Relaxed crystal structures

Nb5Ge4 (P63/mcm), relaxed in r2SCAN:
{"group": "P6_3/mcm", "cell": {"a": 7.974, "c": 5.397}, "sites": [["Nb", "4d", "1/3", "2/3", 0], ["Nb", "6g", 0.2758, 0, 0.25], ["Ge", "6g", 0.6069, 0, 0.25], ["Ge", "2b", 0, 0, 0]]}

Nb5Ge3 (I4/mcm), relaxed in PBEsol:
{"group": "I4/mcm", "cell": {"a": 6.642, "c": 11.939}, "sites": [["Nb", "4c", 0, 0, 0], ["Nb", "16l", 0.163, 0.663, 0.1523], ["Ge", "4a", 0, 0, 0.25], ["Ge", "8h", 0.3652, 0.8652, 0]]}

Nb2Ge (Pnma), relaxed in PBEsol:
{"group": "Pnma", "cell": {"a": 6.789, "b": 3.506, "c": 8.443}, "sites": [["Nb", "4c", 0.049, 0.25, 0.6711], ["Nb", "4c", 0.1361, 0.25, 0.0634], ["Ge", "4c", 0.7442, 0.25, 0.1395]]}

Nb2Ge (P-62m), relaxed in r2SCAN:
{"group": "P-62m", "cell": {"a": 7.176, "c": 3.454}, "sites": [["Nb", "3f", 0.265, 0, 0], ["Nb", "3g", 0.5922, 0, 0.5], ["Ge", "2c", "1/3", "2/3", 0], ["Ge", "1b", 0, 0, 0.5]]}

Nb2Ge (Pnnm), relaxed in r2SCAN:
{"group": "Pnnm", "cell": {"a": 12.077, "b": 14.824, "c": 3.503}, "sites": [["Nb", "4g", 0.1413, 0.0221, 0], ["Nb", "4g", 0.0952, 0.2643, 0], ["Nb", "4g", 0.591, 0.076, 0], ["Nb", "4g", 0.4733, 0.3888, 0], ["Nb", "4g", 0.8174, 0.2053, 0], ["Nb", "4g", 0.8864, 0.4276, 0], ["Ge", "4g", 0.4336, 0.2028, 0], ["Ge", "4g", 0.2497, 0.4154, 0], ["Ge", "4g", 0.691, 0.3487, 0]]}
